Relaxed structures from a DFT study of a vacancy of Si in HfSiO4 (I41/amd)

They can include metastable forms and reference structures, such as a clean host or a free molecule. Learned potentials proposed many of the starting structures, and made any amorphous part.

A periodic cell (Hf30O120Si29, charge -1, net moment 1 μB), relaxed in HSE06:
179
Lattice="9.8718 3.2906 8.9562 3.2906 -9.8718 -8.9562 -3.2906 9.8718 -8.9562" pbc="T T T"
O -0.025 0.426 -16.755
Si -0.012 1.632 -15.672
O 1.19 -1.653 -15.271
O 1.203 1.636 -14.598
Hf 3.282 1.613 -14.189
O 3.294 -0.428 -13.757
O 0.001 3.712 -13.101
Si 3.318 -1.649 -12.698
Hf -0.002 1.634 -12.687
O 2.084 1.648 -12.278
O 4.515 1.655 -12.275
O 2.06 -4.934 -12.246
O 2.094 -1.664 -11.616
O 4.515 -1.593 -11.604
Si 3.284 -4.942 -11.186
Si 3.296 1.652 -11.2
Hf -0.011 4.929 -11.2
O 0.01 0.428 -10.782
O 0.003 2.847 -10.778
O 6.595 2.834 -10.794
O 3.282 -6.153 -10.106
O 3.314 -3.73 -10.107
O 3.277 0.437 -10.128
O 3.298 2.86 -10.118
Si 6.589 1.546 -9.786
Hf 3.3 -8.236 -9.701
Hf 3.304 -1.64 -9.714
Si 0.007 1.637 -9.701
Hf 3.29 4.956 -9.686
O 5.365 -1.676 -9.264
O 1.221 -1.647 -9.29
O -1.214 4.915 -9.296
O 1.207 4.939 -9.29
O 5.379 4.921 -9.284
O 5.379 1.559 -8.697
O 7.789 1.552 -8.686
O -1.255 8.229 -8.669
O 5.373 -5.027 -8.571
O 1.221 1.641 -8.629
Hf 3.302 -4.947 -8.208
Si 6.586 -1.682 -8.201
Hf 3.301 1.651 -8.225
Si -0.006 4.924 -8.214
Si 6.585 4.922 -8.2
O 3.284 -7.026 -7.789
O 3.293 -2.869 -7.79
O 3.298 -0.437 -7.806
O 3.294 3.728 -7.782
O 3.336 6.14 -7.792
O 6.589 -2.891 -7.121
O 6.583 -0.466 -7.126
O 0.004 3.71 -7.139
O 6.582 3.694 -7.149
O -0.027 6.127 -7.141
O 6.592 6.13 -7.12
Hf 6.594 -4.962 -6.683
Si 3.305 -1.647 -6.729
Hf 6.585 1.615 -6.749
Hf 0.019 1.651 -6.712
Si 3.294 4.95 -6.698
Hf 0.102 8.212 -6.747
O 2.003 8.211 -6.483
O 2.114 -4.958 -6.313
O 4.522 -4.951 -6.283
O 2.092 1.645 -6.313
O 4.513 1.648 -6.335
O 8.641 1.634 -6.307
O 2.094 -1.635 -5.65
O 4.514 -1.658 -5.65
O 8.663 -1.648 -5.632
O 2.074 4.944 -5.638
O 4.51 4.947 -5.63
O 8.652 4.927 -5.634
Si 3.31 -4.949 -5.218
Hf 6.586 -1.657 -5.21
Si 9.87 1.641 -5.237
Si 3.308 1.661 -5.237
Hf 6.565 4.927 -5.209
Hf 0.011 4.953 -5.221
O 4.123 8.982 -5.14
O 6.599 -6.163 -4.797
O 6.588 -3.737 -4.788
O 0.002 0.438 -4.807
O 6.581 0.427 -4.818
O 6.584 2.849 -4.818
O 0 2.861 -4.807
O 0.002 7 -4.796
O 6.555 7.024 -4.819
O 3.293 -3.732 -4.157
O 3.311 0.427 -4.184
O 3.302 2.85 -4.152
O 9.868 2.851 -4.151
O 9.882 -3.698 -4.119
O 9.862 0.436 -4.141
O 3.275 6.992 -3.908
Hf 3.292 -1.644 -3.752
Si 6.586 -4.951 -3.716
Hf 9.862 -1.626 -3.71
Si 6.589 1.64 -3.739
Si -0.001 1.653 -3.73
Hf 3.285 5.051 -3.708
Si 6.565 8.237 -3.739
O 1.202 -1.629 -3.334
O 5.362 -1.65 -3.312
O 7.781 -1.645 -3.308
O 1.199 4.918 -3.302
O 5.379 4.926 -3.3
O 7.796 4.936 -3.306
O 5.366 -4.955 -2.653
O 1.206 1.643 -2.653
O 5.38 1.637 -2.661
O 7.802 1.647 -2.661
O 7.784 8.188 -2.66
O 7.804 -4.951 -2.646
O 5.374 8.278 -2.641
Hf 3.298 1.647 -2.276
Hf 9.872 -4.905 -2.199
Si 6.569 -1.649 -2.217
Hf 9.881 1.641 -2.241
Si 6.585 4.926 -2.226
Hf 3.297 8.026 -2.243
O 3.297 10.267 -2.02
O 3.228 -2.867 -1.869
O 3.235 -0.434 -1.878
O 9.834 -2.848 -1.786
O 9.833 -0.433 -1.79
O 3.295 3.671 -1.795
O 3.299 6.078 -1.662
O 6.572 -2.881 -1.176
O 6.576 -0.422 -1.169
O 6.598 10.299 -1.179
O 6.595 3.716 -1.148
O 6.569 6.137 -1.146
Si 3.222 -1.646 -0.804
Hf 6.577 8.225 -0.75
Si 9.82 -1.64 -0.698
Hf 6.584 1.624 -0.746
Si 3.301 4.823 -0.676
O 11.083 -4.934 -0.329
O 2.074 1.637 -0.323
O 4.504 1.627 -0.336
O 8.669 1.661 -0.328
O 4.516 8.193 -0.306
O 4.464 -1.647 0.198
O 11.082 -1.642 0.332
O 8.67 4.924 0.335
O 8.649 -1.659 0.426
O 4.517 4.85 0.389
Si 3.295 1.631 0.742
Si 9.883 1.651 0.744
Hf 6.593 4.928 0.759
Hf 6.59 11.502 0.75
Hf 6.439 -1.638 0.87
O 6.6 0.463 1.152
O 6.573 2.869 1.196
O 6.592 7.002 1.179
O 6.581 9.423 1.158
O 3.284 0.431 1.822
O 9.892 0.445 1.829
O 3.315 2.831 1.842
O 9.885 2.862 1.824
Hf 9.94 -1.649 2.242
Si 6.589 1.639 2.249
Si 6.588 8.221 2.247
O 7.828 -1.417 2.703
O 7.808 4.949 2.672
O 5.382 4.954 2.688
O 7.798 1.691 3.337
O 7.792 8.225 3.33
O 5.402 1.606 3.364
Hf 9.899 1.646 3.726
Si 6.599 4.988 3.742
O 9.99 -0.427 4.14
O 6.592 3.773 4.831
Hf 6.591 1.79 5.204
O 8.658 1.631 5.622
O 8.654 4.943 6.302
Si 9.869 1.642 6.708
O 9.847 2.857 7.779

A periodic cell (Hf30O120Si29, charge +1, net moment 3 μB), relaxed in HSE06:
179
Lattice="9.8718 3.2906 8.9562 3.2906 -9.8718 -8.9562 -3.2906 9.8718 -8.9562" pbc="T T T"
O -0.053 0.463 -16.801
Si -0.053 1.654 -15.691
O 1.202 -1.62 -15.271
O 1.178 1.652 -14.631
Hf 3.285 1.646 -14.19
O 3.309 -0.433 -13.777
O -0.028 3.723 -13.109
Si 3.287 -1.638 -12.689
Hf 0.008 1.648 -12.69
O 2.057 -4.937 -12.268
O 2.078 1.629 -12.303
O 4.499 1.648 -12.279
O 2.079 -1.624 -11.608
O 4.498 -1.646 -11.612
Si 3.279 -4.933 -11.198
Si 3.28 1.642 -11.211
Hf -0.035 4.94 -11.212
O 0.032 0.443 -10.771
O 6.61 0.445 -10.785
O 0.021 2.871 -10.778
O 6.576 2.87 -10.82
O 3.287 -6.156 -10.129
O 3.267 -3.73 -10.112
O 3.295 0.446 -10.119
O 3.237 2.863 -10.149
Hf 3.293 -1.63 -9.704
Si 0.023 1.659 -9.697
Si 6.593 1.671 -9.722
Hf 3.166 4.933 -9.69
O 1.221 -1.645 -9.28
O 5.363 -1.64 -9.288
O -1.216 4.939 -9.282
O 5.934 4.935 -9.3
O 1.21 4.936 -9.237
O 5.364 -4.947 -8.624
O 5.389 1.622 -8.642
O 1.232 1.689 -8.613
O 7.784 1.74 -8.615
O -1.207 8.24 -8.629
Hf 3.288 -4.921 -8.216
Si 6.57 -1.637 -8.209
Hf 3.327 1.688 -8.223
Si -0.03 4.935 -8.183
O 3.748 3.777 -7.96
O 3.75 6.088 -7.96
O 3.24 -7.027 -7.845
O 3.276 -2.848 -7.795
O 3.296 -0.412 -7.797
Si 4.703 4.932 -7.163
O 6.562 -2.849 -7.129
O 6.576 -0.417 -7.137
O -0.026 3.729 -7.107
O -0.031 6.146 -7.115
O 6.111 3.864 -6.969
O 6.111 6.007 -6.969
Hf 6.576 -4.93 -6.719
Si 3.282 -1.627 -6.725
Hf 6.577 1.644 -6.723
Hf 0.015 1.651 -6.712
Hf 0.006 8.221 -6.715
O 2.067 -4.958 -6.318
O 4.49 -4.947 -6.306
O 4.52 1.639 -6.304
O 2.103 1.73 -6.314
O 8.655 1.679 -6.312
O 2.099 8.137 -6.324
O 4.514 8.226 -6.296
O 8.606 4.941 -5.668
O 2.073 -1.631 -5.643
O 4.492 -1.646 -5.646
O 8.619 -1.638 -5.64
O 4.453 4.938 -5.535
O 1.953 4.924 -5.375
Si 3.274 -4.94 -5.232
Hf 6.557 -1.649 -5.222
Si 3.306 1.668 -5.229
Si 9.867 1.663 -5.228
Hf -0.102 4.939 -5.213
Si 3.294 8.197 -5.225
Hf 6.57 4.936 -5.104
O 6.591 -6.147 -4.795
O 6.59 -3.729 -4.793
O 0.006 0.442 -4.79
O 6.596 0.427 -4.82
O 6.638 2.838 -4.795
O -0.057 2.854 -4.781
O -0.045 7.023 -4.806
O 6.62 7.037 -4.797
O 3.263 -3.724 -4.16
O 9.868 -3.725 -4.191
O 3.288 0.436 -4.167
O 9.865 0.446 -4.154
O 3.27 9.431 -4.166
O 3.344 2.841 -4.117
O 9.867 2.869 -4.148
O 3.317 7.026 -4.113
Si 6.571 -4.939 -3.711
Hf 3.282 -1.639 -3.741
Hf 9.839 -1.621 -3.736
Si 0.003 1.648 -3.707
Si 6.619 1.624 -3.728
Hf 3.314 4.937 -3.748
Si 6.578 8.248 -3.727
O 1.21 -1.645 -3.312
O 5.356 -1.63 -3.329
O 7.778 -1.647 -3.309
O 1.211 4.942 -3.306
O 5.398 4.933 -3.263
O 7.824 4.936 -3.267
O 5.327 -4.936 -2.67
O 5.406 1.626 -2.652
O 1.243 1.655 -2.652
O 7.759 -4.938 -2.581
O 7.818 1.621 -2.64
O 5.37 8.24 -2.647
O 7.782 8.253 -2.642
Hf 9.879 -4.938 -2.39
Hf 3.349 1.649 -2.264
Si 6.557 -1.645 -2.243
Hf 9.886 1.652 -2.227
Si 6.611 4.933 -2.195
Hf 3.287 8.22 -2.239
O 9.856 -2.867 -1.861
O 3.292 -2.862 -1.825
O 3.304 -0.433 -1.824
O 9.895 -0.441 -1.822
O 3.298 3.712 -1.811
O 3.29 6.151 -1.81
O 6.522 -2.869 -1.185
O 6.584 -0.45 -1.151
O 6.605 3.714 -1.135
O 6.6 6.152 -1.136
O 6.565 10.327 -1.15
Si 9.877 -1.67 -0.76
Si 3.301 -1.649 -0.748
Hf 6.609 1.625 -0.732
Hf 0.157 1.653 -0.748
Si 3.291 4.932 -0.747
Hf 6.566 8.234 -0.74
O 10.518 -4.932 -0.27
O 2.123 1.645 -0.332
O 4.532 1.643 -0.331
O 8.677 1.645 -0.322
O 4.495 8.233 -0.325
O 4.511 -1.684 0.335
O 11.071 -1.734 0.341
O 8.676 -1.62 0.323
O 4.5 4.935 0.335
O 8.681 4.939 0.333
Hf 6.609 -1.695 0.739
Hf 6.588 4.927 0.743
Hf 6.585 11.524 0.743
Si 3.339 1.646 0.755
Si 9.885 1.645 0.756
O 6.597 0.406 1.166
O 6.59 2.84 1.168
O 6.56 7.02 1.164
O 6.55 9.449 1.161
O 3.308 0.43 1.817
O 9.884 0.424 1.826
O 3.297 2.857 1.826
O 9.886 2.857 1.834
Hf 9.861 -1.636 2.236
Si 6.587 1.623 2.238
Si 6.529 8.233 2.232
O 5.364 4.935 2.631
O 7.799 4.934 2.627
O 5.368 1.633 3.31
O 7.796 1.634 3.319
O 7.73 8.239 3.317
Hf 9.872 1.653 3.738
Si 6.582 4.936 3.683
O 9.867 -0.422 4.141
O 6.586 3.726 4.764
Hf 6.578 1.62 5.21
O 8.659 1.66 5.639
O 8.695 4.929 6.387
Si 9.868 1.657 6.717
O 9.881 2.879 7.788

A periodic cell (Hf30O120Si29, net moment 2 μB), relaxed in HSE06:
179
Lattice="9.8718 3.2906 8.9562 3.2906 -9.8718 -8.9562 -3.2906 9.8718 -8.9562" pbc="T T T"
O -0.038 0.463 -16.805
Si -0.038 1.654 -15.696
O 1.2 -1.622 -15.268
O 1.192 1.654 -14.637
Hf 3.285 1.651 -14.188
O 3.307 -0.433 -13.778
O -0.024 3.723 -13.105
Si 3.285 -1.639 -12.69
Hf 0.003 1.646 -12.692
O 2.064 -4.942 -12.27
O 2.076 1.627 -12.307
O 4.496 1.65 -12.278
O 2.078 -1.626 -11.609
O 4.496 -1.648 -11.613
Si 3.292 -4.935 -11.205
Si 3.274 1.641 -11.212
Hf -0.03 4.939 -11.209
O 0.037 0.44 -10.767
O 6.613 0.446 -10.788
O 0.025 2.87 -10.774
O 6.567 2.871 -10.819
O 3.222 2.863 -10.156
O 3.296 -6.16 -10.137
O 3.274 -3.731 -10.118
O 3.289 0.443 -10.124
Hf 3.29 -1.628 -9.703
Si 0.025 1.657 -9.696
Si 6.59 1.67 -9.72
Hf 3.176 4.934 -9.677
O 1.218 -1.659 -9.281
O 5.362 -1.636 -9.291
O -1.213 4.935 -9.275
O 5.966 4.935 -9.262
O 1.214 4.935 -9.229
O 5.377 1.608 -8.659
O 5.363 -4.945 -8.63
O 1.232 1.689 -8.61
O 7.786 1.749 -8.625
O -1.211 8.236 -8.628
Hf 3.278 -4.921 -8.216
Si 6.565 -1.617 -8.202
Hf 3.337 1.703 -8.221
Si -0.027 4.93 -8.178
O 3.802 3.784 -7.991
O 3.804 6.084 -7.992
O 3.253 -7.028 -7.851
O 3.278 -2.85 -7.796
O 3.282 -0.416 -7.805
Si 4.841 4.935 -7.207
O 6.559 -2.844 -7.134
O 6.566 -0.407 -7.131
O -0.026 3.723 -7.104
O -0.032 6.142 -7.112
O 6.135 3.756 -6.957
O 6.137 6.114 -6.96
Hf 6.572 -4.918 -6.721
Si 3.278 -1.626 -6.728
Hf 0.013 1.637 -6.713
Hf 6.55 1.755 -6.709
Hf 0.002 8.219 -6.717
O 2.067 -4.974 -6.321
O 4.49 -4.945 -6.304
O 4.496 1.592 -6.305
O 2.089 1.735 -6.31
O 8.654 1.692 -6.313
O 2.085 8.129 -6.321
O 4.489 8.271 -6.298
O 8.633 4.94 -5.666
O 2.071 -1.632 -5.644
O 4.484 -1.647 -5.647
O 8.623 -1.641 -5.639
O 4.476 4.939 -5.572
O 1.961 4.923 -5.392
Si 3.269 -4.943 -5.234
Hf 6.554 -1.619 -5.237
Si 3.295 1.657 -5.229
Si 9.861 1.664 -5.229
Hf -0.094 4.933 -5.211
Hf 6.583 4.936 -5.159
Si 3.282 8.206 -5.227
O 6.594 -6.14 -4.793
O 6.593 -3.719 -4.794
O 0.002 0.429 -4.793
O 6.591 0.434 -4.805
O -0.059 2.846 -4.781
O -0.049 7.02 -4.805
O 6.657 2.851 -4.745
O 6.64 7.022 -4.744
O 3.256 -3.727 -4.161
O 9.868 -3.726 -4.19
O 3.27 0.432 -4.159
O 9.861 0.445 -4.156
O 3.251 9.435 -4.16
O 3.346 2.834 -4.121
O 9.87 2.867 -4.143
O 3.32 7.032 -4.118
Hf 3.347 4.938 -3.789
Si 6.571 -4.928 -3.711
Hf 3.278 -1.642 -3.742
Hf 9.838 -1.621 -3.734
Si 0 1.636 -3.712
Si 6.622 1.621 -3.712
Si 6.582 8.25 -3.709
O 1.209 -1.654 -3.31
O 5.35 -1.622 -3.334
O 7.777 -1.641 -3.308
O 1.221 4.941 -3.318
O 5.403 4.932 -3.277
O 7.837 4.935 -3.267
O 5.325 -4.93 -2.674
O 1.239 1.649 -2.654
O 7.761 -4.934 -2.578
O 5.404 1.62 -2.64
O 7.82 1.606 -2.622
O 5.37 8.243 -2.632
O 7.785 8.266 -2.621
Hf 9.875 -4.938 -2.383
Hf 3.349 1.652 -2.263
Si 6.551 -1.642 -2.247
Hf 9.885 1.649 -2.22
Si 6.614 4.931 -2.21
Hf 3.286 8.218 -2.235
O 9.851 -2.87 -1.863
O 3.293 -2.864 -1.823
O 3.301 -0.433 -1.819
O 9.903 -0.446 -1.829
O 3.301 3.711 -1.817
O 3.296 6.152 -1.817
O 6.507 -2.867 -1.194
O 6.575 -0.451 -1.151
O 6.605 3.715 -1.141
O 6.599 6.149 -1.142
O 6.561 10.327 -1.145
Si 9.877 -1.67 -0.76
Hf 0.155 1.652 -0.752
Si 3.29 4.933 -0.756
Si 3.299 -1.651 -0.745
Hf 6.609 1.62 -0.728
Hf 6.563 8.234 -0.735
O 10.549 -4.933 -0.279
O 2.122 1.647 -0.334
O 4.529 1.648 -0.328
O 8.677 1.639 -0.318
O 4.493 8.239 -0.319
O 4.507 -1.689 0.338
O 11.077 -1.744 0.327
O 8.666 -1.607 0.303
O 4.497 4.936 0.33
O 8.679 4.937 0.331
Hf 6.619 -1.709 0.738
Hf 6.585 4.926 0.734
Hf 6.571 11.524 0.746
Si 9.884 1.62 0.764
Si 3.336 1.65 0.756
O 6.584 0.409 1.162
O 6.589 2.842 1.169
O 6.56 7.018 1.164
O 6.554 9.447 1.165
O 3.306 0.432 1.816
O 9.877 0.41 1.834
O 9.885 2.85 1.828
O 3.295 2.862 1.826
Hf 9.834 -1.755 2.249
Si 6.583 1.621 2.236
Si 6.532 8.23 2.234
O 5.361 4.936 2.628
O 7.795 4.932 2.625
O 5.364 1.636 3.308
O 7.788 1.635 3.321
O 7.734 8.235 3.318
Hf 9.869 1.62 3.724
Si 6.579 4.936 3.682
O 9.859 -0.43 4.159
O 6.58 3.728 4.765
Hf 6.577 1.62 5.213
O 8.654 1.656 5.641
O 8.691 4.923 6.381
Si 9.866 1.653 6.716
O 9.882 2.879 7.783

A periodic cell (Hf30O120Si29, charge +1, net moment 3 μB), relaxed in HSE06:
179
Lattice="9.8718 3.2906 8.9562 3.2906 -9.8718 -8.9562 -3.2906 9.8718 -8.9562" pbc="T T T"
O -0.026 0.429 -16.757
Si -0.014 1.64 -15.677
O 1.165 -1.648 -15.263
O 1.203 1.635 -14.605
Hf 3.27 1.63 -14.181
O 3.262 -0.43 -13.775
O 0.015 3.72 -13.101
Si 3.308 -1.639 -12.697
Hf -0.008 1.642 -12.688
O 2.065 -4.914 -12.253
O 2.075 1.653 -12.281
O 4.501 1.659 -12.275
O 2.083 -1.671 -11.622
O 4.506 -1.571 -11.609
Si 3.288 -4.932 -11.191
Si 3.282 1.651 -11.199
Hf -0.001 4.934 -11.194
O 0.002 0.432 -10.78
O 0 2.856 -10.777
O 6.57 2.855 -10.786
O 3.287 -6.143 -10.11
O 3.323 -3.723 -10.11
O 3.261 0.443 -10.124
O 3.289 2.864 -10.119
Si 6.564 1.559 -9.787
Hf 3.298 -8.227 -9.702
Hf 3.288 -1.632 -9.71
Si 0.001 1.644 -9.703
Hf 3.289 4.927 -9.704
O 5.361 -1.675 -9.269
O 1.204 -1.647 -9.287
O -1.21 4.932 -9.29
O 1.215 4.954 -9.289
O 5.364 4.959 -9.274
O 5.36 1.571 -8.694
O 7.767 1.566 -8.692
O 5.391 -5.023 -8.58
O 1.213 1.651 -8.626
O -1.259 8.232 -8.642
Hf 3.339 -4.938 -8.227
Si 6.583 -1.674 -8.206
Hf 3.288 1.656 -8.217
Si 0.001 4.938 -8.214
Si 6.579 4.939 -8.2
O 3.283 -7.015 -7.793
O 3.287 -2.865 -7.796
O 3.283 -0.431 -7.807
O 3.296 3.772 -7.796
O 3.292 6.219 -7.764
O 6.592 -2.885 -7.129
O 6.577 -0.457 -7.135
O 0.007 3.733 -7.132
O 6.571 3.714 -7.146
O -0.001 6.159 -7.149
O 6.594 6.157 -7.126
Hf 6.562 1.626 -6.751
Hf 6.609 -4.959 -6.69
Si 3.295 -1.644 -6.732
Hf 0.015 1.657 -6.718
Si 3.29 4.983 -6.704
Hf -0.086 8.215 -6.741
O 2.04 8.35 -6.438
O 2.149 -4.941 -6.312
O 4.543 -4.943 -6.29
O 8.627 1.645 -6.322
O 2.083 1.661 -6.315
O 4.499 1.663 -6.335
O 4.5 8.28 -6.059
O 2.081 -1.645 -5.652
O 4.503 -1.65 -5.655
O 8.666 -1.64 -5.641
O 8.65 4.941 -5.638
O 2.073 4.976 -5.642
O 4.508 4.996 -5.639
Si 3.35 -4.939 -5.21
Hf 6.583 -1.651 -5.24
Si 3.297 1.674 -5.235
Si 9.829 1.651 -5.229
Hf 0.011 4.944 -5.217
Hf 6.569 4.923 -5.21
O 4.033 8.879 -5.141
O 6.608 -6.156 -4.798
O 6.595 -3.728 -4.796
O -0.008 0.444 -4.808
O 6.573 0.432 -4.825
O -0.003 2.866 -4.808
O 6.575 2.854 -4.82
O 0.024 7.03 -4.832
O 6.592 7.035 -4.83
O 3.302 -3.724 -4.152
O 3.298 0.439 -4.18
O 3.297 2.87 -4.156
O 9.849 2.861 -4.153
O 9.887 -3.682 -4.121
O 9.845 0.445 -4.144
O 3.24 7.027 -3.916
Hf 3.28 -1.634 -3.757
Si 6.593 -4.94 -3.723
Hf 9.868 -1.614 -3.72
Si 6.579 1.642 -3.745
Si -0.005 1.658 -3.729
Hf 3.285 5.058 -3.712
Si 6.588 8.231 -3.728
O 1.192 -1.637 -3.337
O 5.353 -1.643 -3.336
O 7.786 -1.639 -3.332
O 1.201 4.929 -3.311
O 5.377 4.943 -3.308
O 7.792 4.942 -3.309
O 5.376 -4.945 -2.652
O 1.202 1.646 -2.651
O 5.375 1.638 -2.658
O 7.789 1.648 -2.658
O 7.793 8.205 -2.651
O 5.359 8.28 -2.675
O 7.803 -4.938 -2.642
Si 6.568 -1.643 -2.277
Hf 3.289 1.653 -2.276
Hf 9.875 -4.885 -2.196
Hf 9.872 1.651 -2.238
Si 6.581 4.939 -2.229
Hf 3.28 8.039 -2.211
O 3.284 10.28 -2.02
O 3.237 -2.859 -1.853
O 3.238 -0.431 -1.864
O 9.827 -2.833 -1.78
O 9.824 -0.423 -1.787
O 3.305 3.674 -1.803
O 3.309 6.079 -1.679
O 6.564 -2.856 -1.193
O 6.57 -0.438 -1.187
O 6.59 3.724 -1.151
O 6.582 10.305 -1.18
O 6.568 6.146 -1.146
Si 3.217 -1.64 -0.793
Hf 6.577 1.658 -0.764
Si 9.823 -1.625 -0.697
Si 3.317 4.826 -0.685
Hf 6.579 8.229 -0.743
O 11.076 -4.925 -0.33
O 2.078 1.636 -0.321
O 4.514 1.614 -0.33
O 8.647 1.644 -0.32
O 4.512 8.203 -0.315
O 4.45 -1.641 0.248
O 11.086 -1.632 0.337
O 8.666 4.927 0.336
O 8.64 -1.643 0.437
O 4.528 4.848 0.384
Hf 6.472 -1.652 0.626
Si 3.3 1.625 0.742
Si 9.866 1.644 0.747
Hf 6.538 11.512 0.726
Hf 6.597 4.932 0.764
O 6.587 0.371 1.195
O 6.576 2.823 1.187
O 6.597 7.01 1.173
O 6.582 9.436 1.152
O 3.302 0.408 1.815
O 9.867 0.426 1.829
O 3.321 2.819 1.847
O 9.864 2.851 1.832
Hf 10.055 -1.648 2.241
Si 6.577 1.603 2.248
Si 6.59 8.232 2.241
O 5.391 4.956 2.68
O 7.808 4.952 2.667
O 7.779 1.612 3.348
O 7.799 8.25 3.322
O 5.395 1.573 3.37
Hf 9.891 1.665 3.729
Si 6.603 5.006 3.739
O 9.92 -0.436 4.131
O 6.591 3.791 4.826
Hf 6.572 1.83 5.221
O 8.644 1.647 5.621
O 8.651 4.951 6.304
Si 9.857 1.647 6.704
O 9.843 2.858 7.781

A periodic cell (Hf30O120Si29, charge -1, net moment 1 μB), relaxed in HSE06:
179
Lattice="9.8718 3.2906 8.9562 3.2906 -9.8718 -8.9562 -3.2906 9.8718 -8.9562" pbc="T T T"
O -0.03 0.432 -16.757
Si -0.017 1.638 -15.674
O 1.185 -1.647 -15.273
O 1.199 1.643 -14.599
Hf 3.277 1.619 -14.19
O 3.29 -0.422 -13.758
O -0.004 3.718 -13.103
Si 3.313 -1.643 -12.7
Hf -0.006 1.64 -12.689
O 2.079 1.654 -12.28
O 4.51 1.661 -12.277
O 2.055 -4.927 -12.248
O 2.09 -1.658 -11.618
O 4.511 -1.586 -11.606
Si 3.279 -4.935 -11.188
Si 3.291 1.658 -11.202
Hf -0.016 4.935 -11.201
O 0.005 0.434 -10.783
O 6.59 2.84 -10.796
O -0.002 2.853 -10.78
O 3.277 -6.147 -10.107
O 3.309 -3.724 -10.109
O 3.272 0.443 -10.13
O 3.294 2.866 -10.12
Si 6.585 1.552 -9.787
Hf 3.295 -8.229 -9.702
Hf 3.299 -1.634 -9.715
Si 0.002 1.644 -9.703
Hf 3.285 4.962 -9.687
O 5.361 -1.67 -9.266
O 1.217 -1.641 -9.292
O -1.218 4.921 -9.298
O 1.202 4.945 -9.291
O 5.375 4.927 -9.286
O 5.374 1.566 -8.699
O 7.784 1.559 -8.688
O -1.26 8.235 -8.671
O 5.368 -5.021 -8.573
O 1.217 1.647 -8.631
Hf 3.297 -4.941 -8.21
Si 6.581 -1.676 -8.203
Hf 3.297 1.657 -8.226
Si -0.011 4.93 -8.215
Si 6.58 4.928 -8.202
O 3.279 -7.02 -7.791
O 3.289 -2.863 -7.792
O 3.294 -0.431 -7.807
O 3.29 3.734 -7.783
O 3.331 6.146 -7.794
O 6.577 3.7 -7.151
O 6.584 -2.885 -7.122
O 6.578 -0.46 -7.128
O -0.001 3.716 -7.141
O -0.031 6.133 -7.142
O 6.587 6.136 -7.122
Hf 6.58 1.621 -6.751
Hf 6.589 -4.956 -6.685
Si 3.301 -1.641 -6.73
Hf 0.015 1.657 -6.714
Si 3.289 4.956 -6.7
Hf 0.097 8.218 -6.749
O 1.998 8.217 -6.485
O 2.11 -4.952 -6.315
O 4.517 -4.944 -6.285
O 8.636 1.64 -6.309
O 2.087 1.652 -6.315
O 4.508 1.654 -6.336
O 4.509 -1.652 -5.651
O 2.09 -1.629 -5.652
O 8.658 -1.642 -5.634
O 8.648 4.933 -5.636
O 2.069 4.95 -5.639
O 4.505 4.953 -5.631
Si 3.305 -4.942 -5.22
Hf 6.581 -1.651 -5.211
Si 9.865 1.647 -5.239
Si 3.303 1.667 -5.239
Hf 6.56 4.933 -5.21
Hf 0.006 4.959 -5.223
O 4.118 8.988 -5.141
O 6.594 -6.157 -4.798
O 6.583 -3.731 -4.79
O -0.003 0.445 -4.808
O 6.576 0.433 -4.819
O -0.005 2.867 -4.809
O 6.579 2.855 -4.819
O -0.003 7.006 -4.798
O 6.55 7.03 -4.821
O 3.288 -3.726 -4.159
O 3.307 0.433 -4.186
O 3.297 2.857 -4.153
O 9.863 2.858 -4.153
O 9.877 -3.692 -4.12
O 9.857 0.443 -4.143
O 3.27 6.998 -3.91
Hf 3.287 -1.638 -3.753
Si 6.581 -4.945 -3.717
Hf 9.857 -1.619 -3.712
Si 6.584 1.646 -3.741
Si -0.006 1.659 -3.732
Hf 3.28 5.057 -3.71
Si 6.56 8.243 -3.741
O 1.197 -1.623 -3.336
O 5.358 -1.644 -3.314
O 7.776 -1.639 -3.31
O 1.195 4.924 -3.304
O 5.374 4.932 -3.302
O 7.791 4.942 -3.308
O 5.361 -4.949 -2.655
O 1.202 1.649 -2.654
O 5.375 1.643 -2.662
O 7.797 1.653 -2.663
O 7.779 8.194 -2.662
O 7.799 -4.945 -2.647
O 5.369 8.284 -2.642
Hf 3.294 1.653 -2.278
Hf 9.867 -4.899 -2.201
Si 6.564 -1.643 -2.218
Hf 9.876 1.648 -2.243
Si 6.58 4.932 -2.228
Hf 3.292 8.032 -2.245
O 3.292 10.273 -2.022
O 3.223 -2.861 -1.871
O 3.23 -0.428 -1.88
O 9.83 -2.842 -1.788
O 9.828 -0.427 -1.792
O 3.29 3.677 -1.797
O 3.294 6.084 -1.664
O 6.567 -2.875 -1.178
O 6.571 -0.416 -1.171
O 6.593 10.305 -1.18
O 6.59 3.722 -1.15
O 6.564 6.143 -1.147
Si 3.217 -1.64 -0.806
Hf 6.573 8.231 -0.752
Si 9.815 -1.634 -0.699
Hf 6.58 1.63 -0.748
Si 3.296 4.829 -0.677
O 11.078 -4.928 -0.331
O 2.07 1.643 -0.325
O 4.5 1.633 -0.338
O 8.664 1.667 -0.33
O 4.511 8.199 -0.308
O 4.459 -1.641 0.196
O 11.077 -1.636 0.33
O 8.665 4.93 0.334
O 8.644 -1.653 0.424
O 4.512 4.856 0.388
Si 3.29 1.637 0.74
Si 9.878 1.657 0.743
Hf 6.585 11.508 0.749
Hf 6.588 4.935 0.757
Hf 6.435 -1.632 0.869
O 6.595 0.469 1.15
O 6.569 2.875 1.194
O 6.587 7.008 1.178
O 6.576 9.429 1.156
O 3.279 0.437 1.82
O 9.887 0.451 1.827
O 3.31 2.837 1.84
O 9.88 2.868 1.822
Hf 9.935 -1.643 2.241
Si 6.584 1.646 2.247
Si 6.583 8.228 2.246
O 7.823 -1.411 2.702
O 5.378 4.96 2.686
O 7.804 4.956 2.67
O 7.793 1.697 3.336
O 7.787 8.231 3.329
O 5.397 1.612 3.362
Hf 9.894 1.653 3.725
Si 6.595 4.994 3.74
O 9.985 -0.42 4.139
O 6.587 3.779 4.829
Hf 6.586 1.797 5.202
O 8.653 1.638 5.62
O 8.649 4.949 6.3
Si 9.865 1.648 6.707
O 9.842 2.863 7.777
